Relaxed structures: P-3m1 La2O3(01-11) on Pnma BaCu2S2(101)

2 cells of La2O3(01-11) on 1 of BaCu2S2(101), with [2-1-10] along [010]; the film is strained by +2.0% and −0.8% in the plane and −0.9% along its normal. The learned potential PET-MAD placed the film on the substrate, for up to three pairs of terminations. DFT then relaxed up to 6 Å on each side of the interface, with the rest of the substrate held and the rest of the film rigid, and the same atoms of each slab alone.

The strained slab of P-3m1 La2O3(01-11) alone (28 La and 42 O atoms), relaxed in r2SCAN+rVV10:
70
Lattice="4.003 0 0 0 13.818 0 0 0 33.6" pbc="T T F"
O 1.31 2.773 7.16
O 3.242 9.681 7.16
La 3.329 1.681 7.732
La 1.226 8.59 7.732
O 3.344 6.577 8.152
O 1.194 13.487 8.152
La 1.305 4.817 8.304
La 3.247 11.725 8.303
O 3.313 3.722 8.929
O 1.238 10.63 8.929
O 3.257 1.124 9.996
O 1.29 8.033 9.996
La 3.292 6.902 10.613
La 1.258 13.811 10.613
O 1.296 5.028 10.83
O 3.253 11.937 10.83
La 3.27 3.196 11.214
La 1.28 10.105 11.213
O 1.267 2.109 11.856
O 3.283 9.018 11.856
O 3.274 6.322 12.948
O 1.273 13.231 12.948
La 1.274 5.194 13.584
La 3.276 12.103 13.584
O 3.274 3.352 13.858
O 1.273 10.261 13.858
La 1.276 1.508 14.134
La 3.278 8.417 14.134
O 3.278 0.383 14.776
O 1.276 7.293 14.776
O 1.273 4.676 15.889
O 3.274 11.585 15.889
La 3.276 3.548 16.526
La 1.274 10.457 16.526
O 1.273 1.706 16.799
O 3.274 8.615 16.799
La 1.276 6.771 17.075
La 3.278 13.681 17.075
O 3.278 5.647 17.717
O 1.276 12.556 17.717
O 3.274 3.03 18.83
O 1.273 9.94 18.83
La 1.274 1.903 19.466
La 3.276 8.812 19.466
O 3.274 0.06 19.74
O 1.273 6.969 19.74
La 3.278 5.126 20.016
La 1.276 12.035 20.016
O 1.276 4.001 20.658
O 3.278 10.91 20.658
O 1.272 1.34 21.747
O 3.274 8.249 21.747
La 3.274 0.245 22.361
La 1.272 7.154 22.361
O 3.271 5.332 22.748
O 1.269 12.241 22.748
La 1.273 3.454 22.98
La 3.274 10.363 22.98
O 3.276 2.32 23.578
O 1.274 9.229 23.578
O 1.27 6.664 24.645
O 3.272 13.573 24.645
La 3.27 5.571 25.258
La 1.269 12.48 25.258
O 1.271 3.799 25.412
O 3.272 10.708 25.412
La 3.271 1.797 25.846
La 1.269 8.706 25.846
O 1.271 0.694 26.399
O 3.272 7.603 26.399

The interface (16 Ba, 32 Cu, 28 La, 42 O and 32 S atoms), relaxed in r2SCAN+rVV10:
150
Lattice="4.003 0 0 0 13.818 0 0 0 60.48" pbc="T T F"
S 0.993 11.315 6.516
S 1.007 5.126 6.984
Cu 2.992 10.472 7.141
Ba 2.998 13.487 7.525
Cu 0.998 3.072 7.81
Cu 3.007 5.098 8.061
Ba 0.999 7.767 8.344
S 2.999 2.381 8.709
Cu 0.998 11.154 8.996
S 3.003 9.895 9.357
S 1.002 13.27 10.053
S 3.005 6.178 10.3
Cu 3.003 0.844 10.48
Ba 0.999 3.646 10.799
Cu 2.997 8.368 11.166
Cu 0.998 6.708 11.611
Ba 3.002 11.525 11.917
Cu 1.001 0.495 12.212
S 1.001 8.976 12.364
S 3.002 1.831 12.63
S 1.001 5.161 13.422
Cu 3.002 3.983 13.623
S 1.001 12.694 13.978
Ba 3.002 7.343 14.345
Cu 1.001 10.211 14.388
Ba 1.001 1.681 15.214
Cu 3.002 12.631 15.171
S 3.002 10.148 15.58
Cu 1.001 5.041 15.936
S 3.002 3.864 16.136
S 1.001 7.194 16.928
S 3.002 0.048 17.194
Cu 3.002 8.529 17.347
Ba 1.001 11.317 17.642
Cu 3.002 2.296 17.949
Cu 1.001 0.618 18.472
Ba 3.002 5.415 18.78
Cu 1.001 8.203 19.075
S 1.001 2.866 19.227
S 3.002 9.539 19.493
S 1.001 12.869 20.285
Cu 3.002 11.691 20.486
S 1.001 6.584 20.841
Ba 3.002 1.233 21.207
Cu 1.001 4.101 21.251
Cu 3.002 6.521 22.033
Ba 1.001 9.389 22.077
S 3.002 4.038 22.443
Cu 1.001 12.749 22.798
S 3.002 11.572 22.999
S 1.001 1.084 23.791
S 3.002 7.756 24.057
Cu 3.002 2.419 24.209
Ba 1.001 5.207 24.504
Cu 3.002 10.004 24.812
Cu 1.001 8.326 25.335
Ba 3.002 13.123 25.642
Cu 1.001 2.093 25.937
S 1.001 10.574 26.09
S 3.002 3.429 26.356
S 1.001 6.759 27.148
Cu 3.002 5.581 27.348
S 1.001 0.474 27.704
Ba 2.999 8.935 28.06
Cu 0.998 11.818 28.129
Cu 3.002 0.397 28.937
Ba 0.999 3.318 28.876
S 2.999 11.753 29.32
Cu 0.992 6.634 29.668
S 2.995 5.452 29.865
S 0.986 8.758 30.61
S 3.025 1.563 30.978
Cu 2.987 10.053 31.012
Ba 1.002 12.881 31.45
Cu 3.015 3.978 31.75
Cu 1.033 2.418 31.811
Ba 2.969 7.036 32.519
Cu 0.961 9.737 32.861
S 0.995 4.357 32.983
S 2.97 11.056 33.086
O 0.946 8.044 34.143
O 2.671 0.925 34.672
La 0.631 2.048 35.244
La 2.937 9.15 35.398
La 2.704 12.702 35.81
O 2.998 4.087 35.907
La 0.917 5.694 35.858
O 0.923 10.703 35.91
O 2.933 6.964 36.312
O 0.703 13.714 36.44
O 0.862 2.486 37.562
O 2.881 9.433 37.697
La 2.858 3.617 38.23
O 0.907 5.542 38.31
La 0.878 10.581 38.276
O 2.769 12.465 38.431
La 0.835 0.436 38.771
La 2.88 7.354 38.759
O 2.845 1.524 39.47
O 0.876 8.394 39.477
O 2.854 4.257 40.566
O 0.852 11.166 40.566
La 0.854 5.385 41.202
La 2.855 12.294 41.202
O 0.852 0.318 41.476
O 2.854 7.227 41.476
La 2.857 2.162 41.752
La 0.856 9.071 41.752
O 0.856 3.287 42.394
O 2.857 10.195 42.394
O 0.852 5.903 43.507
O 2.854 12.812 43.507
La 0.854 0.121 44.143
La 2.855 7.03 44.143
O 2.854 1.964 44.417
O 0.852 8.873 44.417
La 0.856 3.807 44.693
La 2.857 10.716 44.693
O 2.857 4.932 45.335
O 0.856 11.841 45.335
O 0.852 0.639 46.448
O 2.854 7.548 46.448
La 2.855 1.767 47.084
La 0.854 8.676 47.084
O 0.852 3.609 47.358
O 2.854 10.519 47.358
La 2.857 5.453 47.634
La 0.856 12.362 47.634
O 0.856 6.578 48.276
O 2.857 13.487 48.276
O 2.853 2.33 49.365
O 0.852 9.239 49.365
La 0.852 3.424 49.979
La 2.853 10.334 49.979
O 2.85 5.247 50.366
O 0.849 12.156 50.366
La 2.854 0.216 50.598
La 0.852 7.125 50.598
O 0.854 1.35 51.196
O 2.855 8.259 51.196
O 0.849 3.915 52.263
O 2.851 10.824 52.263
La 2.85 5.008 52.876
La 0.848 11.917 52.876
O 0.851 6.779 53.03
O 2.852 13.688 53.03
La 0.849 1.873 53.463
La 2.85 8.782 53.463
O 2.852 2.976 54.017
O 0.85 9.885 54.017

The interface (16 Ba, 32 Cu, 28 La, 42 O and 32 S atoms), relaxed in r2SCAN+rVV10:
150
Lattice="4.003 0 0 0 13.818 0 0 0 64" pbc="T T F"
S 1.002 4.629 7.776
Cu 3 5.043 8.518
Ba 0.996 7.676 8.634
S 3 9.978 9.338
Cu 0.999 11.104 9.484
S 1.002 13.327 10.187
S 3.004 6.244 10.622
Cu 3.002 0.431 10.743
Ba 1.001 3.598 10.812
Cu 2.993 8.517 11.234
Cu 0.999 6.721 11.816
Ba 3 11.479 12.13
Cu 0.998 0.459 12.395
S 0.999 8.999 12.539
S 3.004 1.889 12.647
S 1.001 5.161 13.56
Cu 3.002 3.983 13.761
S 1.001 12.694 14.116
Ba 3.002 7.343 14.482
Cu 1.001 10.211 14.526
Cu 3.002 12.631 15.308
Ba 1.001 1.681 15.351
S 3.002 10.148 15.718
Cu 1.001 5.041 16.073
S 3.002 3.864 16.274
S 1.001 7.194 17.066
S 3.002 0.048 17.332
Cu 3.002 8.529 17.484
Ba 1.001 11.317 17.779
Cu 3.002 2.296 18.087
Cu 1.001 0.618 18.61
Ba 3.002 5.415 18.918
Cu 1.001 8.203 19.212
S 1.001 2.866 19.365
S 3.002 9.539 19.631
S 1.001 12.869 20.423
Cu 3.002 11.691 20.623
S 1.001 6.584 20.979
Ba 3.002 1.233 21.345
Cu 1.001 4.101 21.388
Cu 3.002 6.521 22.171
Ba 1.001 9.389 22.214
S 3.002 4.038 22.581
Cu 1.001 12.749 22.936
S 3.002 11.572 23.137
S 1.001 1.084 23.929
S 3.002 7.756 24.195
Cu 3.002 2.419 24.347
Ba 1.001 5.207 24.642
Cu 3.002 10.004 24.949
Cu 1.001 8.326 25.473
Ba 3.002 13.123 25.78
Cu 1.001 2.093 26.075
S 1.001 10.574 26.227
S 3.002 3.429 26.493
S 1.001 6.759 27.285
Cu 3.002 5.581 27.486
S 1.001 0.474 27.841
Ba 3.002 8.941 28.208
Cu 1.001 11.809 28.251
Cu 3.002 0.411 29.034
Ba 1.001 3.279 29.077
S 3.002 11.746 29.443
Cu 1.001 6.639 29.799
S 3.002 5.456 29.974
S 0.999 8.722 30.768
S 2.997 1.504 31.132
Cu 3.002 10.194 31.142
Ba 0.996 12.87 31.702
Cu 2.996 3.994 31.806
Cu 0.995 2.345 31.958
Ba 3 7.1 32.619
Cu 0.998 9.946 32.803
S 0.993 4.336 33.008
S 2.999 10.676 33.438
Cu 2.978 12.73 34.532
S 0.978 13.694 34.847
Ba 2.984 2.444 34.925
Cu 0.985 5.56 35.029
S 2.985 6.409 35.477
O 0.977 3.105 36.576
O 2.879 10.228 37.028
La 0.863 11.297 37.501
La 2.981 4.508 37.76
La 2.885 8.14 38.043
La 0.972 1.135 38.147
O 3.003 13.32 38.088
O 0.972 5.987 38.185
O 2.979 2.35 38.711
O 0.883 9.106 38.694
O 0.945 11.736 39.811
O 2.957 4.856 40.02
La 2.946 12.869 40.49
O 0.965 0.932 40.645
La 0.955 6.009 40.556
O 2.91 7.895 40.703
La 0.934 9.679 41.03
La 2.955 2.761 41.093
O 2.939 10.777 41.727
O 0.953 3.818 41.771
O 0.942 6.581 42.841
O 2.943 13.49 42.841
La 0.943 0.799 43.478
La 2.945 7.708 43.478
O 2.943 2.642 43.752
O 0.942 9.551 43.752
La 0.945 4.485 44.028
La 2.947 11.394 44.028
O 2.947 5.61 44.669
O 0.945 12.519 44.669
O 0.942 1.317 45.782
O 2.943 8.226 45.782
La 2.945 2.445 46.419
La 0.943 9.354 46.419
O 0.942 4.287 46.693
O 2.943 11.196 46.693
La 2.947 6.131 46.969
La 0.945 13.04 46.969
O 2.947 0.347 47.611
O 0.945 7.256 47.611
O 2.943 2.963 48.724
O 0.942 9.872 48.724
La 0.943 4.091 49.36
La 2.945 11 49.36
O 2.943 5.933 49.634
O 0.942 12.842 49.634
La 2.947 0.868 49.91
La 0.945 7.777 49.91
O 0.945 1.993 50.552
O 2.947 8.902 50.552
O 0.941 4.654 51.641
O 2.943 11.563 51.641
La 2.943 5.748 52.255
La 0.941 12.657 52.255
O 2.94 0.662 52.642
O 0.938 7.571 52.642
La 0.942 2.539 52.874
La 2.943 9.448 52.874
O 2.945 3.674 53.472
O 0.943 10.583 53.472
O 2.941 6.239 54.538
O 0.939 13.148 54.538
La 2.939 0.422 55.151
La 0.938 7.331 55.151
O 0.94 2.194 55.306
O 2.942 9.103 55.306
La 2.94 4.197 55.739
La 0.938 11.105 55.739
O 0.94 5.3 56.293
O 2.942 12.208 56.293
